Relaxed surfaces of Zr3SiC (Cmcm)

Miller indices refer to the conventional cell with roughly a = 3.5 Å, b = 11.3 Å, c = 8.9 Å. A slab's termination, or an adsorbate's site, needn't be the most stable one. Unless it was free, the lattice is the bulk crystal's, which may come from another functional.

A (010) slab (8 C, 8 Si and 24 Zr atoms), relaxed in RPBE:
40
Lattice="7.0034 0 0 0 8.8741 0 0 0 26.326" pbc="T T F"
Si 0.007 6.656 7.777
Si 1.757 2.219 7.866
Zr 1.712 4.838 8.849
Zr 1.712 8.473 8.849
Zr 5.284 4.913 8.904
Zr 5.284 8.398 8.904
Zr 3.504 2.219 9.875
Zr 7 2.219 9.877
C 7.001 4.44 10.316
C 3.5 4.469 10.283
C 3.5 8.843 10.283
C 7.001 8.871 10.316
Zr 3.512 6.656 11.008
Zr 6.991 6.656 10.996
Zr 1.747 0.413 11.847
Zr 1.747 4.024 11.847
Zr 5.252 0.423 11.853
Zr 5.252 4.014 11.853
Si 0.001 2.219 13.141
Si 3.499 2.219 13.132
Si 1.75 6.656 13.185
Si 5.256 6.656 13.194
Zr 0.003 4.85 14.479
Zr 3.502 4.86 14.473
Zr 0.003 8.461 14.479
Zr 3.502 8.451 14.473
Zr 1.763 2.219 15.33
Zr 5.242 2.219 15.318
C 1.753 0.003 16.01
C 5.255 0.032 16.043
C 1.753 4.434 16.01
C 5.255 4.405 16.043
Zr 1.754 6.656 16.449
Zr 5.25 6.656 16.451
Zr 3.47 0.476 17.422
Zr 3.47 3.961 17.422
Zr 0.039 0.401 17.477
Zr 0.039 4.036 17.477
Si 1.744 2.219 18.549
Si 6.997 6.656 18.46

A (010) slab with H added as an adsorbate (8 C, 1 H, 8 Si and 24 Zr atoms), relaxed in RPBE with the first 22 atoms held:
41
Lattice="7.0034 0 0 0 8.8741 0 0 0 26.326" pbc="T T F"
Si 0.007 6.656 6.527
Si 1.757 2.219 6.616
Zr 1.712 4.838 7.599
Zr 1.712 8.473 7.599
Zr 5.284 4.913 7.654
Zr 5.284 8.398 7.654
Zr 3.504 2.219 8.625
Zr 7 2.219 8.627
C 3.5 4.469 9.033
C 3.5 8.843 9.033
C 7.001 4.44 9.066
C 7.001 8.871 9.066
Zr 6.991 6.656 9.746
Zr 3.512 6.656 9.758
Zr 1.747 0.413 10.597
Zr 5.252 0.423 10.603
Zr 1.747 4.024 10.597
Zr 5.252 4.014 10.603
Si 0.001 2.219 11.891
Si 3.499 2.219 11.882
Si 1.75 6.656 11.935
Si 5.256 6.656 11.944
Zr 0.001 4.851 13.247
Zr 3.502 4.861 13.226
Zr 3.502 8.458 13.205
Zr 0.003 8.452 13.251
Zr 1.76 2.216 14.076
Zr 5.244 2.215 14.066
C 1.755 0.002 14.753
C 5.247 0.03 14.782
C 1.752 4.435 14.765
C 5.253 4.408 14.795
Zr 1.841 6.656 15.27
Zr 5.174 6.661 15.268
Zr 0.034 0.412 16.221
Zr 3.465 0.486 16.171
Zr 3.477 3.905 16.169
Zr 0.04 4.02 16.221
H 3.501 7.218 16.423
Si 6.996 6.642 17.178
Si 1.722 2.209 17.32

A (010) slab with H added as an adsorbate (8 C, 1 H, 8 Si and 24 Zr atoms), relaxed in RPBE with the first 22 atoms held:
41
Lattice="7.0034 0 0 0 8.8741 0 0 0 26.326" pbc="T T F"
Si 0.007 6.656 6.527
Si 1.757 2.219 6.616
Zr 1.712 4.838 7.599
Zr 1.712 8.473 7.599
Zr 5.284 4.913 7.654
Zr 5.284 8.398 7.654
Zr 3.504 2.219 8.625
Zr 7 2.219 8.627
C 3.5 4.469 9.033
C 3.5 8.843 9.033
C 7.001 4.44 9.066
C 7.001 8.871 9.066
Zr 6.991 6.656 9.746
Zr 3.512 6.656 9.758
Zr 1.747 0.413 10.597
Zr 5.252 0.423 10.603
Zr 1.747 4.024 10.597
Zr 5.252 4.014 10.603
Si 0.001 2.219 11.891
Si 3.499 2.219 11.882
Si 1.75 6.656 11.935
Si 5.256 6.656 11.944
Zr 0.002 4.848 13.244
Zr 3.503 4.855 13.213
Zr 0.002 8.463 13.244
Zr 3.503 8.457 13.213
Zr 1.766 2.219 14.081
Zr 5.237 2.219 14.076
C 1.758 0.003 14.759
C 5.246 0.029 14.791
C 1.758 4.434 14.759
C 5.246 4.408 14.791
Zr 1.816 6.656 15.237
Zr 5.199 6.656 15.244
Zr 0.039 0.413 16.221
Zr 3.466 0.491 16.177
Zr 3.466 3.947 16.177
Zr 0.039 4.024 16.221
H 3.5 6.656 16.449
Si 7 6.656 17.17
Si 1.735 2.219 17.31

A (010) slab with H added as an adsorbate (8 C, 1 H, 8 Si and 24 Zr atoms), relaxed in RPBE with the first 22 atoms held:
41
Lattice="7.0034 0 0 0 8.8741 0 0 0 26.326" pbc="T T F"
Si 0.007 6.656 6.527
Si 1.757 2.219 6.616
Zr 1.712 4.838 7.599
Zr 1.712 8.473 7.599
Zr 5.284 4.913 7.654
Zr 5.284 8.398 7.654
Zr 3.504 2.219 8.625
Zr 7 2.219 8.627
C 3.5 4.469 9.033
C 3.5 8.843 9.033
C 7.001 4.44 9.066
C 7.001 8.871 9.066
Zr 6.991 6.656 9.746
Zr 3.512 6.656 9.758
Zr 1.747 0.413 10.597
Zr 5.252 0.423 10.603
Zr 1.747 4.024 10.597
Zr 5.252 4.014 10.603
Si 0.001 2.219 11.891
Si 3.499 2.219 11.882
Si 1.75 6.656 11.935
Si 5.256 6.656 11.944
Zr 0.006 4.858 13.232
Zr 3.501 4.867 13.223
Zr 3.501 8.444 13.223
Zr 0.006 8.453 13.232
Zr 1.764 2.219 14.07
Zr 5.256 2.219 14.092
C 1.752 0.004 14.768
C 5.253 0.009 14.772
C 1.752 4.433 14.768
C 5.253 4.428 14.772
Zr 1.744 6.656 15.212
Zr 5.258 6.656 15.221
Zr 0.027 0.441 16.223
Zr 3.465 0.488 16.156
Zr 3.465 3.95 16.156
Zr 0.027 3.996 16.223
H 5.53 2.219 16.341
Si 0.003 6.656 17.219
Si 1.772 2.219 17.32

A (010) slab with H added as an adsorbate (8 C, 1 H, 8 Si and 24 Zr atoms), relaxed in RPBE with the first 22 atoms held:
41
Lattice="7.0034 0 0 0 8.8741 0 0 0 26.326" pbc="T T F"
Si 0.007 6.656 6.527
Si 1.757 2.219 6.616
Zr 1.712 4.838 7.599
Zr 1.712 8.473 7.599
Zr 5.284 4.913 7.654
Zr 5.284 8.398 7.654
Zr 3.504 2.219 8.625
Zr 7 2.219 8.627
C 3.5 4.469 9.033
C 3.5 8.843 9.033
C 7.001 4.44 9.066
C 7.001 8.871 9.066
Zr 6.991 6.656 9.746
Zr 3.512 6.656 9.758
Zr 1.747 0.413 10.597
Zr 5.252 0.423 10.603
Zr 1.747 4.024 10.597
Zr 5.252 4.014 10.603
Si 0.001 2.219 11.891
Si 3.499 2.219 11.882
Si 1.75 6.656 11.935
Si 5.256 6.656 11.944
Zr 0.002 4.861 13.235
Zr 3.501 4.864 13.228
Zr 3.501 8.447 13.228
Zr 0.002 8.451 13.235
Zr 1.756 2.219 14.078
Zr 5.25 2.219 14.063
C 1.755 0.002 14.764
C 5.253 0.031 14.789
C 1.755 4.435 14.764
C 5.253 4.406 14.789
Zr 1.761 6.656 15.22
Zr 5.237 6.656 15.221
Zr 0.039 0.425 16.211
Zr 3.477 0.489 16.172
Zr 3.477 3.949 16.172
Zr 0.039 4.013 16.211
Si 1.729 2.219 17.309
Si 6.951 6.656 17.334
H 0.035 6.656 18.847
